Relaxed structures from a DFT study of Ti(N(CH3)2)2(HCl)(NH) adsorbed on N/Ti-terminated TiN(100)

They can include metastable forms and reference structures, such as a clean host or a free molecule. Learned potentials proposed many of the starting structures, and made any amorphous part.

A slab (C4ClH14N51Ti49), relaxed in rev-vdW-DF2 with the first 48 atoms held:
119
Lattice="10.7848 0 0 -4.148 9.9552 0 0 0 25" pbc="T T F"
N 0.01 0 6
Ti 2.084 0.415 6
N 4.158 0.83 6
Ti 6.232 1.244 6
N 8.306 1.659 6
Ti -0.405 2.074 6
N 1.669 2.489 6
Ti 3.743 2.904 6
N 5.817 3.318 6
Ti 7.891 3.733 6
N -0.82 4.148 6
Ti 1.254 4.563 6
N 3.328 4.978 6
Ti 5.402 5.392 6
N 7.476 5.807 6
Ti -1.234 6.222 6
N 0.84 6.637 6
Ti 2.914 7.052 6
N 4.988 7.466 6
Ti 7.062 7.881 6
N -1.649 8.296 6
Ti 0.425 8.711 6
N 2.499 9.126 6
Ti 4.573 9.54 6
Ti 0.01 0 8.115
N 2.084 0.415 8.115
Ti 4.158 0.83 8.115
N 6.232 1.244 8.115
Ti 8.306 1.659 8.115
N -0.405 2.074 8.115
Ti 1.669 2.489 8.115
N 3.743 2.904 8.115
Ti 5.817 3.318 8.115
N 7.891 3.733 8.115
Ti -0.82 4.148 8.115
N 1.254 4.563 8.115
Ti 3.328 4.978 8.115
N 5.402 5.392 8.115
Ti 7.476 5.807 8.115
N -1.234 6.222 8.115
Ti 0.84 6.637 8.115
N 2.914 7.052 8.115
Ti 4.988 7.466 8.115
N 7.062 7.881 8.115
Ti -1.649 8.296 8.115
N 0.425 8.711 8.115
Ti 2.499 9.126 8.115
N 4.573 9.54 8.115
Ti 2.085 0.427 10.208
N 4.157 0.83 10.237
Ti 6.226 1.266 10.223
N 8.304 1.67 10.249
Ti -0.416 2.11 10.219
N 1.672 2.492 10.238
Ti 3.766 2.907 10.232
Ti 1.224 4.549 10.232
N 3.327 4.975 10.242
Ti 5.432 5.371 10.223
N 7.477 5.809 10.25
Ti -1.248 6.186 10.222
N 0.837 6.634 10.239
Ti 2.922 7.048 10.211
N 4.989 7.459 10.237
Ti 7.064 7.841 10.227
N -1.648 8.293 10.24
Ti 0.429 8.713 10.213
N 2.499 9.127 10.234
Ti 4.57 9.54 10.208
N -4.136 9.953 10.236
N 5.821 3.32 10.257
N -0.826 4.147 10.256
Ti 7.887 3.764 10.367
Ti 4.154 0.812 12.229
Ti 8.32 1.579 12.233
Ti 1.68 2.475 12.227
Ti 3.312 4.985 12.225
Ti 0.849 6.652 12.223
Ti 4.971 7.476 12.222
Ti -1.636 8.31 12.223
Ti 2.489 9.112 12.221
Ti -4.123 9.946 12.216
N 5.368 5.401 12.33
N -1.206 6.246 12.334
N 2.084 0.411 12.382
N 6.234 1.223 12.358
N -0.401 2.054 12.354
N 3.727 2.893 12.388
Ti 5.761 3.291 12.383
Ti -0.763 4.147 12.381
N 1.27 4.562 12.388
Ti 7.465 5.885 12.401
N 2.913 7.049 12.384
N 7.055 7.92 12.368
N 0.427 8.708 12.388
N 4.571 9.537 12.387
N 7.887 3.737 12.476
Ti 7.82 4.029 14.444
N 7.483 5.797 14.457
N 5.892 3.239 14.681
N -0.86 4.033 14.692
H 6.651 1.268 14.934
H -0.724 1.923 14.907
H 4.881 5.084 14.858
H -0.679 6.126 14.887
H 4.879 1.386 15.03
H 0.841 2.768 14.983
H 3.848 3.633 15.119
H 0.86 5.21 15.128
H 7.228 6.565 15.084
C 5.827 1.911 15.286
C -0.234 2.842 15.263
C 4.852 4.074 15.29
C -0.238 5.207 15.293
H 5.867 1.966 16.394
H -0.269 2.854 16.372
H 4.988 4.162 16.388
H -0.364 5.231 16.409
H -1.808 4.582 17.225
Cl 7.872 3.886 17.251

A slab (C4ClH14N51Ti49), relaxed in rev-vdW-DF2 with the first 48 atoms held:
119
Lattice="10.7848 0 0 -4.148 9.9552 0 0 0 25" pbc="T T F"
N 0.01 0 6
Ti 2.084 0.415 6
N 4.158 0.83 6
Ti 6.232 1.244 6
N 8.306 1.659 6
Ti -0.405 2.074 6
N 1.669 2.489 6
Ti 3.743 2.904 6
N 5.817 3.318 6
Ti 7.891 3.733 6
N -0.82 4.148 6
Ti 1.254 4.563 6
N 3.328 4.978 6
Ti 5.402 5.392 6
N 7.476 5.807 6
Ti -1.234 6.222 6
N 0.84 6.637 6
Ti 2.914 7.052 6
N 4.988 7.466 6
Ti 7.062 7.881 6
N -1.649 8.296 6
Ti 0.425 8.711 6
N 2.499 9.126 6
Ti 4.573 9.54 6
Ti 0.01 0 8.115
N 2.084 0.415 8.115
Ti 4.158 0.83 8.115
N 6.232 1.244 8.115
Ti 8.306 1.659 8.115
N -0.405 2.074 8.115
Ti 1.669 2.489 8.115
N 3.743 2.904 8.115
Ti 5.817 3.318 8.115
N 7.891 3.733 8.115
Ti -0.82 4.148 8.115
N 1.254 4.563 8.115
Ti 3.328 4.978 8.115
N 5.402 5.392 8.115
Ti 7.476 5.807 8.115
N -1.234 6.222 8.115
Ti 0.84 6.637 8.115
N 2.914 7.052 8.115
Ti 4.988 7.466 8.115
N 7.062 7.881 8.115
Ti -1.649 8.296 8.115
N 0.425 8.711 8.115
Ti 2.499 9.126 8.115
N 4.573 9.54 8.115
Ti 2.047 0.413 10.227
N 4.149 0.828 10.235
Ti 6.239 1.248 10.211
N 1.661 2.49 10.249
Ti 3.741 2.904 10.217
N 5.823 3.32 10.24
Ti 7.924 3.723 10.222
Ti 1.223 4.559 10.21
N 3.326 4.977 10.24
Ti 5.412 5.392 10.215
N 7.479 5.809 10.246
Ti -1.231 6.188 10.23
N 0.839 6.638 10.241
Ti 2.915 7.051 10.217
N 4.989 7.469 10.241
Ti 7.059 7.908 10.227
N -1.652 8.29 10.242
Ti 0.413 8.71 10.214
N 2.5 9.126 10.242
Ti 4.6 9.558 10.233
N 0.006 0.009 10.256
N 8.308 1.658 10.251
Ti -0.425 2.083 10.277
N -0.82 4.144 10.266
Ti 4.16 0.827 12.219
Ti 1.7 2.505 12.235
Ti 5.797 3.321 12.229
Ti 3.338 4.989 12.224
Ti 7.477 5.795 12.233
Ti 0.843 6.638 12.231
Ti 4.986 7.467 12.233
Ti -1.647 8.299 12.231
Ti 2.485 9.114 12.228
N 2.093 0.419 12.347
Ti 8.252 1.645 12.288
N 7.864 3.743 12.337
N 1.282 4.579 12.321
N 6.216 1.239 12.371
N -0.418 2.071 12.44
N 3.738 2.906 12.392
N 5.404 5.393 12.383
N -1.233 6.226 12.389
N 2.912 7.052 12.385
N 7.065 7.872 12.373
N 0.421 8.712 12.384
N 4.553 9.52 12.362
Ti -4.138 9.944 12.408
Ti -0.803 4.162 12.537
N -0.611 3.898 14.464
N 0.055 0.092 14.567
Ti 9.868 2.046 14.763
H 2.063 0.717 14.87
H 4.733 9.283 14.878
H 6.035 8.062 14.993
H -2.333 8.91 14.991
H -0.582 4.6 15.21
C 5.765 9.116 15.224
C -2.791 9.903 15.214
Cl 7.474 2.05 15.257
H 1.255 2.989 16.19
H 1.261 0.022 16.313
H 5.795 9.227 16.324
H 7.213 2.426 16.569
N -0.577 2.055 16.698
C 0.662 2.71 17.077
H 8.605 1.017 17.605
H 0.474 3.644 17.65
H 1.297 2.06 17.715
C 9.51 1.581 17.871
H 10.151 0.906 18.477
H 9.211 2.412 18.546
